Relaxed structures from a DFT study of La in place of Hf paired with a vacancy of O at the 180° domain wall on (010) in polar orthorhombic (Pca21) HfO2

They can include metastable forms and reference structures, such as a clean host or a free molecule. Learned potentials proposed many of the starting structures, and made any amorphous part.

The defect with the wall at one place (Hf55LaO111, charge +1), relaxed in r2SCAN+rVV10:
167
Lattice="5.0433 5.2312 0 -5.0433 5.2312 0 0.0001 0.0002 35.0619" pbc="T T T"
O -1.236 1.367 0.235
O -3.758 6.473 0.235
O 1.286 6.473 0.235
O -1.236 6.598 0.235
Hf 0.067 2.793 1.137
Hf -2.455 5.047 1.137
Hf 2.588 5.047 1.137
Hf 0.066 8.024 1.137
O -3.103 3.279 2.109
O 1.941 3.279 2.108
O -0.581 4.56 2.109
O -0.581 9.792 2.109
O -0.559 1.949 2.886
O -3.08 5.89 2.886
O 1.963 5.89 2.886
O -0.559 7.18 2.886
Hf 0.098 0.173 3.814
Hf 0.097 5.404 3.813
Hf -2.424 7.666 3.814
Hf 2.62 7.666 3.814
O -1.174 3.85 4.786
O -3.695 3.989 4.789
O 1.347 3.988 4.786
O -1.173 9.082 4.786
O -1.158 1.229 5.213
O -1.158 6.461 5.212
O -3.68 6.61 5.212
O 1.363 6.61 5.211
Hf 0.095 2.784 6.129
Hf -2.425 5.056 6.129
Hf 2.615 5.055 6.127
Hf 0.095 8.014 6.127
O -3.111 3.303 7.139
O 1.935 3.3 7.135
O -0.584 4.54 7.132
O -0.593 9.765 7.138
O -0.566 1.934 7.871
O -3.084 5.908 7.87
O 1.959 5.903 7.868
O -0.563 7.166 7.871
Hf 0.115 0.17 8.8
Hf 0.118 5.399 8.807
Hf -2.399 7.674 8.803
Hf 2.636 7.669 8.806
O -1.16 3.843 9.791
O -3.684 4.004 9.801
O 1.367 3.995 9.799
O -1.147 9.073 9.821
O -1.126 1.211 10.221
O -1.128 6.455 10.217
O -3.651 6.617 10.206
O 1.388 6.62 10.207
Hf 0.121 2.769 11.121
Hf 2.638 5.047 11.138
Hf -2.414 5.067 11.116
Hf 0.121 8.013 11.132
O -3.089 3.32 12.134
O -0.599 4.52 12.123
O 1.94 3.296 12.15
O -0.621 9.729 12.249
O 1.95 5.927 12.836
O -0.533 1.918 12.872
O -3.056 5.932 12.885
O -0.544 7.181 12.881
Hf 0.116 5.373 13.749
Hf -2.347 2.45 13.769
Hf -2.362 7.676 13.827
Hf -4.872 5.4 13.863
O 1.408 4.009 14.73
O -1.108 3.802 14.811
O -3.635 3.962 14.79
O 1.415 6.595 15.137
O -1.112 1.158 15.249
O -1.095 6.427 15.154
O -3.621 6.637 15.227
O -1.091 9.091 15.173
Hf 2.486 5.105 16.09
Hf 0.227 7.854 16.137
Hf 0.163 2.818 16.192
Hf -2.333 5.068 16.154
O -0.467 4.666 17.086
O 1.981 3.409 17.185
O -3.277 3.496 17.251
O -0.694 2.045 17.778
O -2.869 6.029 17.806
O 1.957 6.002 17.825
O -0.526 7.429 17.919
La -4.937 5.257 18.72
Hf 0.096 5.419 18.923
Hf -2.442 7.695 18.948
Hf 2.612 7.696 18.961
O -1.131 3.881 19.792
O 1.35 4.032 19.829
O -3.611 3.915 19.965
O -1.226 8.994 19.989
O -1.17 6.449 20.23
O 1.323 6.584 20.246
O -1.239 1.323 20.313
O -3.678 6.621 20.264
Hf 0.085 2.779 21.244
Hf -2.415 5.06 21.274
Hf 2.622 5.062 21.27
Hf 0.107 8 21.294
O -3.088 3.284 22.245
O 1.926 3.29 22.202
O -0.573 4.562 22.179
O -0.561 9.802 22.204
O -0.579 1.95 22.975
O -3.114 5.903 22.966
O 1.918 5.906 22.967
O -0.613 7.159 22.967
Hf 0.064 0.179 23.946
Hf 0.059 5.402 23.944
Hf -2.473 7.67 23.94
Hf 2.59 7.663 23.959
O 3.801 3.979 24.847
O 1.279 3.863 24.856
O -1.238 3.983 24.852
O 1.282 9.091 24.862
O 1.312 1.367 25.31
O -1.213 6.477 25.306
O 3.836 6.473 25.316
O 1.306 6.589 25.309
Hf 0.014 2.794 26.245
Hf -2.51 5.049 26.242
Hf 2.535 5.045 26.242
Hf 0.01 8.024 26.24
O -1.863 3.274 27.182
O -4.387 4.567 27.186
O 0.658 4.565 27.187
O -1.865 8.505 27.183
O 0.654 1.946 27.965
O -1.868 5.895 27.965
O 3.174 5.894 27.966
O 0.653 7.178 27.963
Hf 0 0.173 28.92
Hf 0.001 5.406 28.92
Hf -2.521 7.667 28.921
Hf 2.521 7.667 28.918
O 1.265 3.855 29.858
O -1.256 3.986 29.857
O 3.787 3.985 29.857
O 1.265 9.086 29.858
O -1.257 1.37 30.293
O -3.778 6.471 30.293
O 1.265 6.471 30.293
O -1.257 6.601 30.293
Hf 0.001 2.789 31.229
Hf -2.52 5.051 31.229
Hf 2.523 5.052 31.229
Hf 0.001 8.021 31.229
O -1.867 3.279 32.185
O -4.389 4.562 32.185
O 0.654 4.562 32.185
O -1.867 8.51 32.185
O 0.659 1.952 32.966
O -1.862 5.889 32.966
O 3.181 5.889 32.966
O 0.659 7.183 32.966
Hf 0.016 0.179 33.906
Hf 0.016 5.41 33.906
Hf -2.506 7.662 33.906
Hf 2.537 7.662 33.906
O -1.208 3.862 34.837
O -3.73 3.978 34.837
O 1.314 3.978 34.837
O -1.208 9.093 34.837
